Relaxed structures: Fm-3m RbF(100) on R-3m RbPrSe2(10-11)

9 cells of RbF(100) on 4 of RbPrSe2(10-11), with [01-3] along [1-210]; the film is strained by +2.9% and −2.9% in the plane and +0.2% along its normal. The learned potential PET-MAD placed the film on the substrate, for up to three pairs of terminations. DFT then relaxed up to 6 Å on each side of the interface, with the rest of the substrate held and the rest of the film rigid, and the same atoms of each slab alone.

The interface (63 F, 20 Pr, 83 Rb and 40 Se atoms), relaxed in r2SCAN+rVV10:
206
Lattice="-8.7556 0 0 4.3778 -16.0454 0 0 0 51.2" pbc="T T F"
Rb -0.034 -10.836 6.532
Rb -2.223 -2.813 6.532
Se -2.15 -8.441 7.412
Se -4.338 -0.418 7.412
Se 2.15 -8.507 7.451
Se -0.039 -0.484 7.451
Pr -2.205 -15.024 8.539
Pr -4.394 -7.002 8.539
Pr 2.206 -14.936 8.585
Pr 0.017 -6.913 8.585
Se -4.351 -13.073 9.444
Se -0.025 -13.004 9.386
Se -6.54 -5.05 9.444
Se -2.214 -4.981 9.386
Rb -2.228 -10.504 10.228
Rb 2.233 -10.521 10.244
Rb -4.417 -2.481 10.228
Rb 0.044 -2.498 10.244
Se -2.178 -16.007 11.281
Se 2.18 -16.01 11.289
Se -4.367 -7.984 11.281
Se -0.009 -7.987 11.289
Pr -4.378 -14.124 12.231
Pr 0 -14.124 12.231
Pr -6.567 -6.102 12.231
Pr -2.189 -6.102 12.231
Se -2.189 -12.323 13.223
Se 2.189 -12.323 13.223
Se -4.378 -4.3 13.223
Se 0 -4.3 13.223
Rb -4.378 -9.814 14.103
Rb 0 -9.814 14.103
Rb -6.567 -1.792 14.103
Rb -2.189 -1.792 14.103
Se -4.378 -15.329 14.983
Se 0 -15.329 14.983
Se -6.567 -7.306 14.983
Se -2.189 -7.306 14.983
Pr -2.189 -13.527 15.975
Pr 2.189 -13.527 15.975
Pr -4.378 -5.504 15.975
Pr 0 -5.504 15.975
Se -4.378 -11.726 16.967
Se 0 -11.726 16.967
Se -6.567 -3.703 16.967
Se -2.189 -3.703 16.967
Rb -2.189 -9.217 17.847
Rb 2.189 -9.217 17.847
Rb -4.378 -1.194 17.847
Rb 0 -1.194 17.847
Se -2.189 -14.732 18.727
Se 2.189 -14.732 18.727
Se -4.378 -6.709 18.727
Se 0 -6.709 18.727
Pr -4.38 -12.95 19.715
Pr 0.001 -12.959 19.708
Pr -6.568 -4.928 19.724
Pr -2.192 -4.938 19.723
Se -2.18 -11.066 20.624
Se 2.178 -11.072 20.635
Se -4.378 -3.051 20.638
Se -0.006 -3.051 20.629
Rb -4.426 -8.531 21.732
Rb -6.609 -0.524 21.746
Rb -2.155 -0.521 21.695
Rb 0.041 -8.548 21.788
Se -4.397 -14.053 22.486
Se 0.016 -14.094 22.5
Se -6.586 -6.001 22.5
Se -2.186 -6.05 22.539
Pr -2.196 -12.159 23.267
Pr 2.195 -12.112 23.309
Pr -4.396 -4.096 23.315
Pr 0 -4.055 23.315
Se -4.353 -10.645 24.448
Se -2.209 -2.555 24.416
Se -6.559 -2.595 24.524
Se -0.033 -10.718 24.563
Rb -2.225 -8.202 25.448
Rb -4.362 -0.085 25.459
F -1.583 -15.156 27.528
F -1.351 -6.41 27.499
Rb -0.069 -0.057 27.489
Rb -2.412 -12.348 27.691
Rb -5.802 -10.64 27.676
Rb 1.338 -5.303 27.709
F -2.947 -0.761 27.748
F -3.001 -9.564 27.811
Rb -2.102 -3.514 27.751
F -5.057 -13.38 27.859
Rb 1.058 -14.091 28.037
Rb -0.27 -9.004 28.006
F -6.559 -7.938 27.995
F -4.739 -4.469 27.952
Rb -5.626 -1.942 27.957
F 0.279 -11.597 28.119
Rb -4.048 -7.037 28.057
F 0.503 -2.693 28.053
F 4.329 -16.015 30.488
Rb -1.769 -15.123 30.522
Rb -5.103 -13.338 30.615
F -2.443 -12.45 30.553
F -5.831 -10.658 30.577
Rb -3.175 -9.789 30.617
Rb -1.258 -6.205 30.575
F 1.374 -5.334 30.567
F -2.06 -3.572 30.604
Rb -2.717 -0.878 30.581
F 0.93 -14.257 30.691
F -0.514 -8.861 30.696
Rb 2.166 -7.997 30.708
F -3.91 -7.093 30.709
Rb -4.724 -4.42 30.697
Rb 0.61 -2.648 30.704
F -5.429 -1.742 30.661
Rb 0.236 -11.556 30.753
Rb 4.333 -16.021 33.438
F -1.748 -15.13 33.438
Rb 0.927 -14.239 33.438
F 3.603 -13.347 33.438
Rb -2.478 -12.456 33.438
F 0.198 -11.564 33.438
Rb 2.873 -10.673 33.438
F -3.207 -9.781 33.438
Rb -0.532 -8.89 33.438
F 2.144 -7.999 33.438
Rb -3.937 -7.107 33.438
F -1.261 -6.216 33.438
Rb 1.414 -5.324 33.438
F -4.666 -4.433 33.438
Rb -1.991 -3.542 33.438
F 0.684 -2.65 33.438
Rb -5.396 -1.759 33.438
F -2.721 -0.867 33.438
F 4.333 -16.021 36.239
Rb -1.748 -15.13 36.239
F 0.927 -14.239 36.239
Rb 3.603 -13.347 36.239
F -2.478 -12.456 36.239
Rb 0.198 -11.564 36.239
F 2.873 -10.673 36.239
Rb -3.207 -9.781 36.239
F -0.532 -8.89 36.239
Rb 2.144 -7.999 36.239
F -3.937 -7.107 36.239
Rb -1.261 -6.216 36.239
F 1.414 -5.324 36.239
Rb -4.666 -4.433 36.239
F -1.991 -3.542 36.239
Rb 0.684 -2.65 36.239
F -5.396 -1.759 36.239
Rb -2.721 -0.867 36.239
Rb 4.333 -16.021 39.038
F -1.748 -15.13 39.038
Rb 0.927 -14.239 39.038
F 3.603 -13.347 39.038
Rb -2.478 -12.456 39.038
F 0.198 -11.564 39.038
Rb 2.873 -10.673 39.038
F -3.207 -9.781 39.038
Rb -0.532 -8.89 39.038
F 2.144 -7.999 39.038
Rb -3.937 -7.107 39.038
F -1.261 -6.216 39.038
Rb 1.414 -5.324 39.038
F -4.666 -4.433 39.038
Rb -1.991 -3.542 39.038
F 0.684 -2.65 39.038
Rb -5.396 -1.759 39.038
F -2.721 -0.867 39.038
Rb -1.739 -15.122 41.836
Rb 3.612 -13.339 41.836
Rb 0.207 -11.557 41.836
Rb -3.198 -9.774 41.836
Rb 2.153 -7.991 41.836
Rb -1.252 -6.208 41.836
Rb -4.657 -4.425 41.836
Rb 0.694 -2.643 41.836
Rb -2.711 -0.86 41.836
F 4.33 -16.019 41.866
F 0.925 -14.236 41.866
F -2.48 -12.454 41.866
F 2.87 -10.671 41.866
F -0.535 -8.888 41.866
F -3.94 -7.105 41.866
F 1.411 -5.322 41.866
F -1.994 -3.539 41.866
F -5.399 -1.757 41.866
Rb 4.331 -16.022 44.642
F -1.751 -15.133 44.587
Rb 0.926 -14.239 44.642
F 3.6 -13.35 44.587
Rb -2.479 -12.456 44.642
F 0.195 -11.567 44.587
Rb 2.872 -10.674 44.642
F -3.21 -9.784 44.587
Rb -0.533 -8.891 44.642
F 2.14 -8.002 44.587
Rb -3.939 -7.108 44.642
F -1.265 -6.219 44.587
Rb 1.412 -5.325 44.642
F -4.67 -4.436 44.587
Rb -1.993 -3.542 44.642
F 0.681 -2.653 44.587
Rb -5.398 -1.759 44.642
F -2.724 -0.87 44.587

The strained slab of Fm-3m RbF(100) alone (63 F and 63 Rb atoms), relaxed in r2SCAN+rVV10:
126
Lattice="-8.7556 0 0 4.3778 -16.0454 0 0 0 30.24" pbc="T T F"
Rb 4.328 -16.032 6.715
Rb 0.923 -14.25 6.715
Rb -2.482 -12.467 6.715
Rb 2.868 -10.684 6.715
Rb -0.537 -8.901 6.715
Rb -3.942 -7.118 6.715
Rb 1.409 -5.336 6.715
Rb -1.996 -3.553 6.715
Rb -5.401 -1.77 6.715
F -1.754 -15.142 6.772
F 3.597 -13.359 6.772
F 0.192 -11.576 6.772
F -3.213 -9.793 6.772
F 2.138 -8.011 6.772
F -1.267 -6.228 6.772
F -4.672 -4.445 6.772
F 0.678 -2.662 6.772
F -2.727 -0.879 6.772
F 4.327 -16.032 9.497
Rb -1.751 -15.141 9.528
F 0.922 -14.25 9.497
Rb 3.599 -13.358 9.528
F -2.483 -12.467 9.497
Rb 0.194 -11.575 9.528
F 2.868 -10.684 9.497
Rb -3.211 -9.793 9.528
F -0.537 -8.901 9.497
Rb 2.14 -8.01 9.528
F -3.942 -7.118 9.497
Rb -1.265 -6.227 9.528
F 1.409 -5.335 9.497
Rb -4.67 -4.444 9.528
F -1.996 -3.553 9.497
Rb 0.681 -2.661 9.528
F -5.401 -1.77 9.497
Rb -2.724 -0.879 9.528
Rb 4.33 -16.033 12.322
F -1.75 -15.142 12.322
Rb 0.925 -14.25 12.322
F 3.6 -13.359 12.322
Rb -2.48 -12.468 12.322
F 0.195 -11.576 12.322
Rb 2.87 -10.685 12.322
F -3.21 -9.793 12.322
Rb -0.534 -8.902 12.322
F 2.141 -8.011 12.322
Rb -3.939 -7.119 12.322
F -1.264 -6.228 12.322
Rb 1.411 -5.336 12.322
F -4.669 -4.445 12.322
Rb -1.994 -3.553 12.322
F 0.682 -2.662 12.322
Rb -5.399 -1.771 12.322
F -2.723 -0.879 12.322
F 4.33 -16.033 15.122
Rb -1.75 -15.142 15.122
F 0.925 -14.25 15.122
Rb 3.6 -13.359 15.122
F -2.48 -12.468 15.122
Rb 0.195 -11.576 15.122
F 2.87 -10.685 15.122
Rb -3.21 -9.793 15.122
F -0.534 -8.902 15.122
Rb 2.141 -8.011 15.122
F -3.939 -7.119 15.122
Rb -1.264 -6.228 15.122
F 1.411 -5.336 15.122
Rb -4.669 -4.445 15.122
F -1.994 -3.553 15.122
Rb 0.682 -2.662 15.122
F -5.399 -1.771 15.122
Rb -2.723 -0.879 15.122
Rb 4.33 -16.033 17.922
F -1.75 -15.142 17.922
Rb 0.925 -14.25 17.922
F 3.6 -13.359 17.922
Rb -2.48 -12.468 17.922
F 0.195 -11.576 17.922
Rb 2.87 -10.685 17.922
F -3.21 -9.793 17.922
Rb -0.534 -8.902 17.922
F 2.141 -8.011 17.922
Rb -3.939 -7.119 17.922
F -1.264 -6.228 17.922
Rb 1.411 -5.336 17.922
F -4.669 -4.445 17.922
Rb -1.994 -3.553 17.922
F 0.682 -2.662 17.922
Rb -5.399 -1.771 17.922
F -2.723 -0.879 17.922
F 4.327 -16.031 20.749
Rb -1.741 -15.134 20.719
F 0.922 -14.248 20.749
Rb 3.609 -13.351 20.719
F -2.483 -12.465 20.749
Rb 0.204 -11.569 20.719
F 2.868 -10.683 20.749
Rb -3.2 -9.786 20.719
F -0.537 -8.9 20.749
Rb 2.15 -8.003 20.719
F -3.942 -7.117 20.749
Rb -1.255 -6.22 20.719
F 1.408 -5.334 20.749
Rb -4.66 -4.437 20.719
F -1.997 -3.551 20.749
Rb 0.691 -2.654 20.719
F -5.402 -1.768 20.749
Rb -2.714 -0.872 20.719
Rb 4.328 -16.034 23.525
F -1.754 -15.145 23.47
Rb 0.923 -14.251 23.525
F 3.597 -13.362 23.47
Rb -2.482 -12.468 23.525
F 0.192 -11.579 23.47
Rb 2.869 -10.685 23.525
F -3.213 -9.796 23.47
Rb -0.536 -8.902 23.525
F 2.138 -8.013 23.47
Rb -3.941 -7.12 23.525
F -1.267 -6.231 23.47
Rb 1.41 -5.337 23.525
F -4.672 -4.448 23.47
Rb -1.996 -3.554 23.525
F 0.678 -2.665 23.47
Rb -5.4 -1.771 23.525
F -2.727 -0.882 23.47
